Relaxed point defects in ScTi5N4 (Pmmm)

Each is one defect in a periodic cell, named by the atoms that it adds and removes. Nearby atoms may have rearranged, and its site needn't be the most stable one. Unless it was free, the lattice is the bulk crystal's, which may come from another functional.

Cu in place of one Sc atom (CuN32Sc7Ti40), relaxed in r2SCAN:
80
Lattice="-6.1331 0 -8.2494 -6.1331 0 8.2494 6.1331 9.3572 0" pbc="T T T"
N -4.578 1.671 -6.205
Ti -3.038 3.034 -6.199
Ti -3.088 6.327 -6.199
N -1.549 7.69 -6.205
Cu -6.13 0.002 -5.287
Ti -7.677 1.841 -4.135
Ti -4.583 1.84 -4.135
N -6.13 3.188 -4.141
N -3.059 3.204 -4.134
Ti -4.598 4.684 -4.091
Ti -1.529 4.677 -4.091
N -3.068 6.156 -4.134
N 0.003 6.172 -4.141
Ti -1.544 7.52 -4.135
Ti 1.55 7.52 -4.135
Sc -9.202 0.002 -2.077
Sc -6.13 0.002 -2.099
Sc -3.058 0.002 -2.077
N -7.663 1.603 -2.072
N -4.597 1.603 -2.072
N -1.529 1.606 -2.078
Ti -6.13 3.006 -2.076
Ti -3.06 2.999 -2.069
Ti 0.003 3.003 -2.067
Ti -6.13 6.358 -2.067
Ti -3.067 6.362 -2.069
Ti 0.003 6.354 -2.076
N -4.598 7.755 -2.078
N -1.529 7.758 -2.072
N 1.536 7.758 -2.072
Ti -7.66 4.686 -0.051
Ti -4.6 4.686 -0.051
Ti -1.527 4.675 -0.051
Ti 1.533 4.675 -0.051
Ti -10.732 1.801 0.005
Ti -7.665 1.825 -0.011
Ti -4.595 1.825 -0.011
Ti -1.528 1.801 0.005
N -9.202 3.188 -0.011
N -6.13 3.195 -0.013
N -3.058 3.188 -0.011
N 0.003 3.165 0
N -6.13 6.196 0
N -3.069 6.173 -0.011
N 0.003 6.166 -0.013
N 3.075 6.173 -0.011
Ti -1.532 7.536 -0.011
Ti 1.538 7.536 -0.011
Ti -4.599 7.56 0.005
Ti 4.605 7.56 0.005
N -1.549 1.671 2.045
Ti -6.13 3.02 2.05
Ti 0.003 6.34 2.05
N -4.578 7.69 2.045
Sc -9.254 0.002 2.075
Sc -6.13 0.002 2.063
Sc -3.006 0.002 2.075
N -7.67 1.614 2.051
N -4.589 1.614 2.051
Ti -3.088 3.034 2.05
Ti 0.003 2.965 2.057
Ti -3.038 6.327 2.05
Ti -6.13 6.396 2.057
N -1.537 7.747 2.051
N 1.544 7.747 2.051
Ti -7.666 1.828 4.109
Ti -4.594 1.828 4.11
N -6.13 3.194 4.115
N -3.068 3.204 4.115
N -3.058 6.156 4.115
N 0.003 6.167 4.115
Ti -1.533 7.532 4.11
Ti 1.539 7.532 4.11
Ti -4.598 4.677 4.159
Ti -1.529 4.684 4.159
Sc -6.13 0.002 6.129
N -4.598 1.606 6.171
Ti -3.067 2.999 6.181
Ti -3.06 6.362 6.181
N -1.529 7.755 6.171

Cu in place of one Ti atom (CuN32Sc8Ti39), relaxed in r2SCAN:
80
Lattice="-6.1331 0 -8.2494 -6.1331 0 8.2494 6.1331 9.3572 0" pbc="T T T"
Ti -3.115 2.997 -6.222
Ti -3.064 6.356 -6.194
N -1.531 7.759 -6.185
Sc -6.126 0.001 -6.148
N -4.6 1.624 -6.141
Ti -7.666 1.847 -4.125
Ti -4.6 1.83 -4.09
N -6.132 3.2 -4.133
N -3.068 3.2 -4.133
Ti -4.6 4.677 -4.133
Ti -1.533 4.687 -4.125
N -3.066 6.167 -4.129
N 0 6.167 -4.121
Ti -1.533 7.539 -4.125
Ti 1.533 7.532 -4.113
Sc -9.207 0.001 -2.102
Sc -6.137 0.008 -2.069
Sc -3.063 0.008 -2.069
N -7.689 1.623 -2.054
N -1.511 1.623 -2.054
Ti -6.146 3.017 -2.059
Ti -3.054 3.017 -2.059
Ti -6.133 6.358 -2.067
Ti -3.067 6.358 -2.067
Ti -0.003 6.356 -2.055
N -4.6 7.75 -2.076
N -1.535 7.759 -2.065
N 1.533 7.752 -2.055
N -4.6 1.62 -2.047
Ti 0.048 2.997 -2.028
Cu -10.733 1.021 0
Ti -4.6 1.847 0
Ti -7.707 1.864 0
Ti -1.493 1.864 0
N -6.127 3.208 0
N -3.073 3.208 0
N -9.128 3.251 0
N -0.072 3.251 0
Ti 1.533 4.63 0
Ti -7.622 4.722 0
Ti -4.6 4.696 0
Ti -1.577 4.722 0
N -6.123 6.194 0
N -3.077 6.194 0
N -0.005 6.163 0
N 3.072 6.163 0
Ti 1.533 7.538 0
Ti -4.6 7.561 0
Ti -1.533 7.552 0
Ti 4.599 7.552 0
N -4.6 1.62 2.047
Ti 0.048 2.997 2.028
Sc -9.207 0.001 2.102
Sc -6.137 0.008 2.069
Sc -3.063 0.008 2.069
N -7.689 1.623 2.054
N -1.511 1.623 2.054
Ti -6.146 3.017 2.059
Ti -3.054 3.017 2.059
Ti -6.133 6.358 2.067
Ti -3.067 6.358 2.067
Ti -0.003 6.356 2.055
N -4.6 7.75 2.076
N -1.535 7.759 2.065
N 1.533 7.752 2.055
Ti -7.666 1.847 4.125
Ti -4.6 1.83 4.09
N -6.132 3.2 4.133
N -3.068 3.2 4.133
Ti -4.6 4.677 4.133
Ti -1.533 4.687 4.125
N -3.066 6.167 4.129
N 0 6.167 4.121
Ti -1.533 7.539 4.125
Ti 1.533 7.532 4.113
Sc -6.126 0.001 6.148
N -4.6 1.624 6.141
Ti -3.115 2.997 6.222
Ti -3.064 6.356 6.194
N -1.531 7.759 6.185

Cu in place of one N atom (CuN31Sc8Ti40), relaxed in r2SCAN:
80
Lattice="-6.1331 0 -8.2494 -6.1331 0 8.2494 6.1331 9.3572 0" pbc="T T T"
N -4.589 1.599 -6.178
Ti -3.078 3.013 -6.191
Ti -3.046 6.364 -6.179
N -1.525 7.759 -6.179
Sc -6.133 0.003 -6.147
Ti -1.538 4.678 -4.155
Ti -7.687 1.808 -4.1
Ti -4.579 1.808 -4.1
N -3.067 3.196 -4.125
Ti -4.595 4.678 -4.094
N -3.067 6.16 -4.125
N 0 6.16 -4.124
Ti -1.528 7.53 -4.12
Ti 1.528 7.53 -4.12
N -6.133 3.181 -4.048
Ti 0 2.951 -2.222
N -7.653 1.598 -2.056
N -4.613 1.598 -2.056
N -1.544 1.599 -2.071
Ti -3.055 3.013 -2.058
Ti -6.133 6.357 -2.063
Ti -3.087 6.364 -2.071
N -1.526 7.733 -2.063
N 1.526 7.733 -2.063
N -4.608 7.759 -2.07
Sc 0 9.337 -2.074
Sc -3.055 9.35 -2.108
Sc 3.055 9.35 -2.108
Ti -6.133 3.002 -2.044
Ti 0 6.291 -2.042
Ti -10.577 1.679 0
Ti -1.689 1.679 0
Ti -7.676 1.802 0
Ti -4.591 1.802 0
N -9.144 3.203 0
N -6.133 3.181 0
N -3.122 3.203 0
Cu 0 3.37 0
Ti -7.632 4.691 0
Ti -4.635 4.691 0
Ti -1.769 4.787 0
Ti 1.769 4.787 0
N -6.133 6.201 0
N -3.142 6.227 0
N 0 6.189 0
N 3.142 6.227 0
Ti -4.613 7.587 0
Ti -1.537 7.556 0
Ti 1.537 7.556 0
Ti 4.613 7.587 0
Ti -6.133 3.002 2.044
Ti 0 6.291 2.042
N -7.653 1.598 2.056
N -4.613 1.598 2.056
N -1.544 1.599 2.071
Ti -3.055 3.013 2.058
Ti -6.133 6.357 2.063
Ti -3.087 6.364 2.071
N -1.526 7.733 2.063
N 1.526 7.733 2.063
N -4.608 7.759 2.07
Sc 0 9.337 2.074
Sc -3.055 9.35 2.108
Sc 3.055 9.35 2.108
Ti 0 2.951 2.222
N -6.133 3.181 4.048
Ti -7.687 1.808 4.1
Ti -4.579 1.808 4.1
N -3.067 3.196 4.125
Ti -4.595 4.678 4.094
N -3.067 6.16 4.125
N 0 6.16 4.124
Ti -1.528 7.53 4.12
Ti 1.528 7.53 4.12
Ti -1.538 4.678 4.155
Sc -6.133 0.003 6.147
N -4.589 1.599 6.178
Ti -3.078 3.013 6.191
Ti -3.046 6.364 6.179
N -1.525 7.759 6.179
